Relaxed structures from a DFT study of these cases:
- O in place of one Al atom in the top plane of the Al/Sc-terminated Al3Sc(111) surface
- O in place of one Al atom 2.5 Å below the Al/Sc-terminated Al3Sc(111) surface
- O in place of one Al atom 4.9 Å below the Al/Sc-terminated Al3Sc(111) surface

They can include metastable forms, forms that only their symmetry keeps from distorting, and reference structures, such as a clean host or a free molecule. Many lattices were held, and may come from another functional. Learned potentials proposed many of the starting structures, and made any amorphous part.

A slab (53 Al, 1 O and 18 Sc atoms), relaxed in rev-vdW-DF2 with the first 24 atoms held:
72
Lattice="10.0212 0 0 -5.0106 8.6786 0 0 0 25.3" pbc="T T F"
Sc 3.34 0 5.5
Al 8.351 0 5.5
Al 0.835 1.446 5.5
Al 5.846 1.446 5.5
Sc -1.67 2.893 5.5
Al 3.34 2.893 5.5
Al 0.835 4.339 5.5
Al 5.846 4.339 5.5
Al -1.67 5.786 5.5
Sc 3.34 5.786 5.5
Al -4.176 7.232 5.5
Al 0.835 7.232 5.5
Al 1.67 0 7.862
Sc 6.681 0 7.862
Al -0.835 1.446 7.862
Al 4.176 1.446 7.862
Sc 1.67 2.893 7.862
Al 6.681 2.893 7.862
Al -0.835 4.339 7.862
Al 4.175 4.339 7.862
Sc -3.34 5.786 7.862
Al 1.67 5.786 7.862
Al -0.835 7.232 7.862
Al 4.175 7.232 7.862
Sc 10.019 0.002 10.237
Al 7.512 1.445 10.245
Al 2.505 1.452 10.233
Al 0.006 2.896 10.235
Sc 5.011 2.897 10.232
Al -2.512 4.351 10.239
Al 2.506 4.352 10.226
Sc 0.005 5.796 10.246
Al 5.012 5.794 10.23
Al -2.504 7.235 10.23
Al 5.023 0.007 10.251
Al 2.498 7.254 10.26
Al 0.811 1.427 12.616
Al 5.866 1.421 12.633
Sc -1.651 2.917 12.593
Al 3.349 2.887 12.596
Al 0.844 4.349 12.59
Al 5.841 4.337 12.61
Al -1.665 5.803 12.603
Sc 3.343 5.781 12.607
Al 5.829 7.235 12.604
Sc -1.691 8.67 12.596
Al 8.323 0.004 12.661
Al 0.849 7.263 12.689
Al 4.102 1.45 14.917
Sc 1.654 2.901 14.895
Al 6.717 2.965 14.908
Sc -3.332 5.821 14.938
Al -0.845 1.487 15.039
Al -0.819 4.348 14.955
Al 4.157 4.35 15.032
Al 1.704 5.798 15.024
Al 4.131 7.217 15.027
Al -3.343 8.677 15.006
Al -0.842 7.292 15.065
Sc 6.669 0.144 15.445
Sc 5.188 2.604 17.247
Sc 0.016 5.636 17.3
Sc 4.943 8.576 17.328
O 6.148 0.873 17.428
Al 2.494 1.322 17.425
Al 0.02 2.794 17.43
Al -2.467 4.315 17.433
Al 2.554 4.119 17.484
Al 5.045 5.617 17.522
Al 2.571 6.8 17.598
Al -2.563 7.13 17.569
Al -0.155 8.347 17.707

A slab (53 Al, 1 O and 18 Sc atoms), relaxed in rev-vdW-DF2 with the first 24 atoms held:
72
Lattice="10.0212 0 0 -5.0106 8.6786 0 0 0 25.3" pbc="T T F"
Sc 3.34 0 5.5
Al 8.351 0 5.5
Al 0.835 1.446 5.5
Al 5.846 1.446 5.5
Sc -1.67 2.893 5.5
Al 3.34 2.893 5.5
Al 0.835 4.339 5.5
Al 5.846 4.339 5.5
Al -1.67 5.786 5.5
Sc 3.34 5.786 5.5
Al -4.176 7.232 5.5
Al 0.835 7.232 5.5
Al 1.67 0 7.862
Sc 6.681 0 7.862
Al -0.835 1.446 7.862
Al 4.176 1.446 7.862
Sc 1.67 2.893 7.862
Al 6.681 2.893 7.862
Al -0.835 4.339 7.862
Al 4.175 4.339 7.862
Sc -3.34 5.786 7.862
Al 1.67 5.786 7.862
Al -0.835 7.232 7.862
Al 4.175 7.232 7.862
Sc 0.001 0.003 10.232
Al 5.019 0.005 10.241
Al 2.504 1.455 10.238
Al 7.521 1.456 10.244
Sc 5.011 2.895 10.237
Al -2.504 4.343 10.245
Al 2.507 4.344 10.232
Sc 0.003 5.795 10.239
Al 5.019 5.79 10.236
Al -2.503 7.237 10.232
Al 2.504 7.243 10.241
Al 0.005 2.895 10.254
Sc 3.338 0.008 12.619
Al 8.351 0.008 12.603
Al 0.826 1.44 12.623
Al 5.851 1.445 12.608
Al 3.345 2.897 12.6
Al 0.843 4.336 12.593
Al 5.839 4.342 12.612
Al -1.674 5.794 12.594
Sc 3.348 5.787 12.611
Al -4.181 7.247 12.594
Al 0.837 7.23 12.613
Sc 8.341 2.907 12.667
Sc 1.713 2.906 14.943
Sc -3.343 5.82 14.915
Al 1.706 0.012 15.039
Al 4.2 1.447 15.01
Al -0.804 1.461 15.005
Al -0.804 4.382 14.977
Al 4.201 4.366 15.014
Al 1.721 5.787 14.997
Al 4.17 7.237 15.007
Al -0.867 7.261 14.99
Sc 1.677 8.664 14.979
Al 6.753 2.877 15.158
O 6.92 2.846 17.094
Sc 9.957 0.052 17.319
Sc 0.01 5.811 17.277
Sc 4.966 2.873 17.354
Al 4.942 5.846 17.449
Al 2.507 7.165 17.388
Al -0.183 8.624 17.43
Al 2.448 1.386 17.511
Al 0.159 2.979 17.519
Al -2.295 4.419 17.452
Al 2.502 4.426 17.491
Al -2.577 7.227 17.53

A slab (53 Al, 1 O and 18 Sc atoms), relaxed in rev-vdW-DF2 with the first 24 atoms held:
72
Lattice="10.0212 0 0 -5.0106 8.6786 0 0 0 25.3" pbc="T T F"
Sc 3.34 0 5.5
Al 8.351 0 5.5
Al 0.835 1.446 5.5
Al 5.846 1.446 5.5
Sc -1.67 2.893 5.5
Al 3.34 2.893 5.5
Al 0.835 4.339 5.5
Al 5.846 4.339 5.5
Al -1.67 5.786 5.5
Sc 3.34 5.786 5.5
Al -4.176 7.232 5.5
Al 0.835 7.232 5.5
Al 1.67 0 7.862
Sc 6.681 0 7.862
Al -0.835 1.446 7.862
Al 4.176 1.446 7.862
Sc 1.67 2.893 7.862
Al 6.681 2.893 7.862
Al -0.835 4.339 7.862
Al 4.175 4.339 7.862
Sc -3.34 5.786 7.862
Al 1.67 5.786 7.862
Al -0.835 7.232 7.862
Al 4.175 7.232 7.862
Al 5.02 0 10.238
Al 2.509 1.447 10.23
Al 7.516 1.449 10.231
Al 0.006 2.894 10.241
Sc 5.013 2.898 10.239
Al 2.505 4.341 10.236
Al -2.51 4.35 10.247
Sc -0.001 5.786 10.243
Al 5.018 5.784 10.246
Al -2.502 7.23 10.243
Al 2.503 7.234 10.23
Sc -5.006 8.676 10.238
Sc 3.353 0.008 12.613
Al 0.839 1.44 12.589
Al 5.846 1.465 12.616
Sc -1.669 2.9 12.611
Al 3.339 2.894 12.603
Al 0.827 4.347 12.62
Al 5.844 4.349 12.627
Al -1.683 5.795 12.624
Sc 3.331 5.783 12.611
Al 0.834 7.231 12.61
Al 5.843 7.234 12.629
Al 3.338 8.674 12.583
Al -0.816 1.419 14.868
Sc 1.679 8.675 14.948
Al 1.703 0.01 14.986
Al 4.175 1.437 15.036
Sc 1.672 2.881 14.95
Al 6.722 2.897 15.035
Al 4.175 4.369 15
Al 1.697 5.773 15.05
Al -0.856 7.25 15.002
Al 4.163 7.213 14.996
Al -0.861 4.306 15.054
Sc -3.331 5.783 15.054
Sc -0.075 0.145 17.306
Sc 4.999 2.996 17.314
Sc -0.077 5.854 17.326
Al 7.357 1.441 17.448
Al 2.538 1.51 17.425
Al 0.088 3.036 17.44
Al 4.866 5.911 17.429
Al 2.452 7.235 17.424
Al -2.53 7.426 17.444
Al 4.947 0.068 17.587
Al 2.475 4.429 17.62
O -1.028 1.793 18.163

A slab (53 Al, 1 O and 18 Sc atoms), relaxed in rev-vdW-DF2 with the first 24 atoms held:
72
Lattice="10.0212 0 0 -5.0106 8.6786 0 0 0 25.3" pbc="T T F"
Sc 3.34 0 5.5
Al 8.351 0 5.5
Al 0.835 1.446 5.5
Al 5.846 1.446 5.5
Sc -1.67 2.893 5.5
Al 3.34 2.893 5.5
Al 0.835 4.339 5.5
Al 5.846 4.339 5.5
Al -1.67 5.786 5.5
Sc 3.34 5.786 5.5
Al -4.176 7.232 5.5
Al 0.835 7.232 5.5
Al 1.67 0 7.862
Sc 6.681 0 7.862
Al -0.835 1.446 7.862
Al 4.176 1.446 7.862
Sc 1.67 2.893 7.862
Al 6.681 2.893 7.862
Al -0.835 4.339 7.862
Al 4.175 4.339 7.862
Sc -3.34 5.786 7.862
Al 1.67 5.786 7.862
Al -0.835 7.232 7.862
Al 4.175 7.232 7.862
Sc 0.007 0.009 10.247
Al 5.019 0.01 10.23
Al 7.515 1.446 10.227
Al 2.505 1.457 10.231
Al 0.005 2.894 10.24
Al -2.503 4.347 10.243
Al 2.505 4.338 10.242
Sc 0.004 5.79 10.243
Al 5.029 5.789 10.241
Al -2.505 7.225 10.241
Al 2.507 7.241 10.234
Sc 5.017 2.909 10.258
Sc 3.314 0.027 12.585
Al 5.846 1.449 12.607
Al 0.813 1.455 12.638
Al 3.335 2.894 12.619
Sc 8.357 2.865 12.615
Al 0.807 4.352 12.647
Al -1.655 5.775 12.63
Sc 3.364 5.766 12.596
Al -4.169 7.22 12.614
Al 0.846 7.258 12.579
Al 3.329 8.667 12.6
Al 5.897 4.33 12.692
Sc 6.661 0.027 14.94
Al 1.693 5.779 14.934
Al -0.871 7.335 14.907
Al 4.12 1.401 15.011
Al 9.183 1.416 15.024
Sc 1.638 2.869 14.981
Al 4.202 4.302 15.029
Al 4.113 7.174 15.001
Al -3.356 8.666 15.027
Sc -3.289 5.772 15.052
Al 6.84 2.934 15.198
O -2.154 4.301 16.061
Sc -0.4 5.401 16.795
Sc 4.898 8.559 17.31
Sc 4.822 2.783 17.377
Al 2.292 4.33 17.414
Al 2.333 7.099 17.427
Al -0.126 8.547 17.404
Al 2.398 1.268 17.538
Al 4.8 5.686 17.503
Al 7.35 1.299 17.623
Al -2.571 7.207 17.589
Al 0.005 2.667 17.672
Al 7.285 4.224 17.884

A slab (53 Al, 1 O and 18 Sc atoms), relaxed in rev-vdW-DF2 with the first 24 atoms held:
72
Lattice="10.0212 0 0 -5.0106 8.6786 0 0 0 25.3" pbc="T T F"
Sc 3.34 0 5.5
Al 8.351 0 5.5
Al 0.835 1.446 5.5
Al 5.846 1.446 5.5
Sc -1.67 2.893 5.5
Al 3.34 2.893 5.5
Al 0.835 4.339 5.5
Al 5.846 4.339 5.5
Al -1.67 5.786 5.5
Sc 3.34 5.786 5.5
Al -4.176 7.232 5.5
Al 0.835 7.232 5.5
Al 1.67 0 7.862
Sc 6.681 0 7.862
Al -0.835 1.446 7.862
Al 4.176 1.446 7.862
Sc 1.67 2.893 7.862
Al 6.681 2.893 7.862
Al -0.835 4.339 7.862
Al 4.175 4.339 7.862
Sc -3.34 5.786 7.862
Al 1.67 5.786 7.862
Al -0.835 7.232 7.862
Al 4.175 7.232 7.862
Sc 0.005 0.009 10.241
Al 5.018 0.006 10.243
Al 7.517 1.448 10.231
Al 2.506 1.452 10.239
Al 0.01 2.894 10.238
Sc 5.016 2.901 10.241
Al -2.509 4.349 10.238
Al 2.504 4.338 10.246
Sc 0.003 5.79 10.235
Al 5.015 5.789 10.239
Al -2.505 7.23 10.246
Al 2.507 7.241 10.243
Al 5.842 1.449 12.598
Al 0.828 1.458 12.639
Al 3.338 2.893 12.612
Sc 8.349 2.89 12.609
Al 0.822 4.338 12.598
Al 5.86 4.339 12.639
Al -1.665 5.774 12.596
Sc 3.333 5.782 12.634
Al -4.174 7.23 12.612
Al 0.848 7.254 12.611
Sc -1.67 8.671 12.634
Al 3.346 8.677 12.598
Sc 6.722 0.071 14.949
Al 4.18 1.446 15.01
Al -0.846 1.517 15.043
Sc 1.655 2.884 14.983
Al 6.746 2.918 15.042
Al 4.145 4.361 15.032
Al 1.731 5.82 15.031
Sc 6.684 5.766 14.983
Al 4.173 7.234 15.01
Al -0.836 7.308 15.033
Al -3.307 8.662 15.032
O -0.09 5.639 15.37
Sc 4.985 2.852 17.305
Sc -0.063 5.679 17.333
Sc 4.986 8.637 17.304
Al 2.506 7.17 17.444
Al -0.055 8.649 17.446
Al 2.493 1.377 17.496
Al 2.514 4.321 17.482
Al 4.956 5.741 17.495
Al -2.529 7.232 17.485
Al 7.485 1.395 17.606
Al -0.041 2.765 17.558
Al 7.424 4.24 17.558

A slab (53 Al, 1 O and 18 Sc atoms), relaxed in rev-vdW-DF2 with the first 24 atoms held:
72
Lattice="10.0212 0 0 -5.0106 8.6786 0 0 0 25.3" pbc="T T F"
Sc 3.34 0 5.5
Al 8.351 0 5.5
Al 0.835 1.446 5.5
Al 5.846 1.446 5.5
Sc -1.67 2.893 5.5
Al 3.34 2.893 5.5
Al 0.835 4.339 5.5
Al 5.846 4.339 5.5
Al -1.67 5.786 5.5
Sc 3.34 5.786 5.5
Al -4.176 7.232 5.5
Al 0.835 7.232 5.5
Al 1.67 0 7.862
Sc 6.681 0 7.862
Al -0.835 1.446 7.862
Al 4.176 1.446 7.862
Sc 1.67 2.893 7.862
Al 6.681 2.893 7.862
Al -0.835 4.339 7.862
Al 4.175 4.339 7.862
Sc -3.34 5.786 7.862
Al 1.67 5.786 7.862
Al -0.835 7.232 7.862
Al 4.175 7.232 7.862
Sc 0.008 0.008 10.248
Al 5.019 0.007 10.231
Al 7.515 1.445 10.235
Al 2.502 1.457 10.237
Al 0.001 2.894 10.243
Sc 5.014 2.903 10.248
Al -2.504 4.341 10.242
Al 2.501 4.337 10.245
Sc 0.001 5.787 10.235
Al 5.021 5.788 10.237
Al -2.505 7.228 10.245
Al 2.507 7.243 10.231
Sc 3.328 0.017 12.597
Al 5.844 1.437 12.601
Al 0.816 1.471 12.637
Sc -1.668 2.896 12.632
Al 3.333 2.895 12.619
Al 5.877 4.335 12.637
Al 0.824 4.353 12.623
Al -1.653 5.784 12.622
Sc 3.361 5.783 12.597
Al -4.17 7.227 12.619
Al 0.846 7.25 12.579
Al 3.333 8.673 12.601
Sc 1.654 8.65 14.943
Al 1.677 0 15.005
Al 4.143 1.403 14.997
Al 9.142 1.46 15.03
Sc 1.634 2.904 15
Al 6.715 2.862 15.03
Al 4.172 4.346 15.004
Sc -3.312 5.76 15
Al 1.693 5.776 14.952
Al -0.856 7.247 14.952
Al 4.154 7.182 14.997
Sc -0.071 5.663 17.202
Sc 4.962 2.818 17.274
Sc 4.971 8.6 17.275
Al 2.525 4.355 17.376
Al -2.502 7.257 17.377
Al 2.487 1.371 17.527
Al 4.955 5.731 17.526
Al 2.494 7.14 17.489
Al -0.073 8.622 17.49
Al 7.425 1.288 17.573
Al -0.019 2.638 17.556
Al 7.304 4.194 17.555
O -0.977 4.093 18.076

A slab (53 Al, 1 O and 18 Sc atoms), relaxed in rev-vdW-DF2 with the first 24 atoms held:
72
Lattice="10.0212 0 0 -5.0106 8.6786 0 0 0 25.3" pbc="T T F"
Sc 3.34 0 5.5
Al 8.351 0 5.5
Al 0.835 1.446 5.5
Al 5.846 1.446 5.5
Sc -1.67 2.893 5.5
Al 3.34 2.893 5.5
Al 0.835 4.339 5.5
Al 5.846 4.339 5.5
Al -1.67 5.786 5.5
Sc 3.34 5.786 5.5
Al -4.176 7.232 5.5
Al 0.835 7.232 5.5
Al 1.67 0 7.862
Sc 6.681 0 7.862
Al -0.835 1.446 7.862
Al 4.176 1.446 7.862
Sc 1.67 2.893 7.862
Al 6.681 2.893 7.862
Al -0.835 4.339 7.862
Al 4.175 4.339 7.862
Sc -3.34 5.786 7.862
Al 1.67 5.786 7.862
Al -0.835 7.232 7.862
Al 4.175 7.232 7.862
Al 5.018 0.004 10.238
Al 2.497 1.44 10.243
Al 0.002 2.893 10.24
Sc 5.009 2.894 10.241
Al 2.519 4.341 10.236
Sc 0.008 5.784 10.234
Al 5.018 5.768 10.238
Al -2.481 7.233 10.205
Al 2.489 7.249 10.221
Al 7.506 1.473 10.251
Al 7.487 4.372 10.278
Sc 5.005 8.663 10.263
Al 8.357 0.021 12.603
Al 0.843 1.443 12.63
Al 5.837 1.497 12.622
Sc -1.661 2.898 12.615
Al 3.357 2.893 12.573
Al 0.828 4.337 12.588
Al -1.663 5.772 12.623
Sc 3.282 5.808 12.585
Al 5.892 7.13 12.582
Al 0.805 7.247 12.6
Sc -1.685 8.661 12.623
O 4.981 5.929 13.95
Sc 6.718 0.006 14.922
Sc 1.733 2.924 14.914
Al 4.255 4.306 14.91
Al 1.737 0.04 15.035
Al 4.195 1.389 15.02
Al -0.792 1.491 15.005
Al 6.779 2.889 15.006
Al -0.795 4.324 15.004
Al 1.713 5.805 15.018
Al -0.779 7.267 15.019
Sc -3.24 5.801 15.091
Al 4.149 7.284 15.093
Sc 5.076 2.949 17.228
Sc 0.068 0.022 17.306
Sc 0.036 5.811 17.295
Al 5.052 0.03 17.496
Al 2.574 1.483 17.49
Al 7.577 1.49 17.493
Al 0.055 2.932 17.505
Al 2.581 4.392 17.482
Al 2.561 7.26 17.519
Al -2.419 4.325 17.563
Al 5.031 5.821 17.577
Al -2.43 7.297 17.587

A slab (53 Al, 1 O and 18 Sc atoms), relaxed in rev-vdW-DF2 with the first 24 atoms held:
72
Lattice="10.0212 0 0 -5.0106 8.6786 0 0 0 25.3" pbc="T T F"
Sc 3.34 0 5.5
Al 8.351 0 5.5
Al 0.835 1.446 5.5
Al 5.846 1.446 5.5
Sc -1.67 2.893 5.5
Al 3.34 2.893 5.5
Al 0.835 4.339 5.5
Al 5.846 4.339 5.5
Al -1.67 5.786 5.5
Sc 3.34 5.786 5.5
Al -4.176 7.232 5.5
Al 0.835 7.232 5.5
Al 1.67 0 7.862
Sc 6.681 0 7.862
Al -0.835 1.446 7.862
Al 4.176 1.446 7.862
Sc 1.67 2.893 7.862
Al 6.681 2.893 7.862
Al -0.835 4.339 7.862
Al 4.175 4.339 7.862
Sc -3.34 5.786 7.862
Al 1.67 5.786 7.862
Al -0.835 7.232 7.862
Al 4.175 7.232 7.862
Sc 0.009 0.013 10.246
Al 7.559 1.39 10.201
Al 2.485 1.458 10.237
Al 0.028 2.896 10.237
Sc 4.954 2.887 10.204
Al 5.02 5.799 10.249
Al -2.486 7.282 10.239
Al 0.031 8.662 10.234
Al 2.513 4.348 10.259
Al 7.46 4.406 10.336
Sc -0.009 5.777 10.251
Al 2.513 7.221 10.254
O 6.779 2.773 11.335
Sc 3.407 0.037 12.617
Al 0.901 1.434 12.629
Al 3.359 2.915 12.623
Al 0.893 4.366 12.627
Al -1.642 5.807 12.638
Sc 3.401 5.787 12.626
Al -4.116 7.206 12.595
Al 0.871 7.225 12.599
Al 3.387 8.667 12.613
Al 5.847 1.568 12.665
Sc -1.563 2.897 12.679
Sc 6.73 0.027 14.909
Al 1.742 0.011 15.029
Al -0.787 1.463 15.045
Sc 1.695 2.906 14.961
Al -0.815 4.338 15.035
Al 4.222 4.341 15.009
Sc -3.29 5.796 14.97
Al 1.748 5.802 15.014
Al 4.223 7.2 15.013
Al -0.791 7.277 15.012
Al 4.178 1.428 15.084
Al 6.755 2.909 15.055
Sc 0.048 0 17.313
Sc 5.052 2.912 17.331
Sc 0.044 5.807 17.301
Al 5.049 0.012 17.514
Al 2.544 1.442 17.52
Al 7.56 1.474 17.529
Al 0.023 2.913 17.503
Al -2.445 4.343 17.526
Al 2.566 4.379 17.514
Al 5.039 5.808 17.51
Al 2.565 7.246 17.493
Al -2.445 7.272 17.533
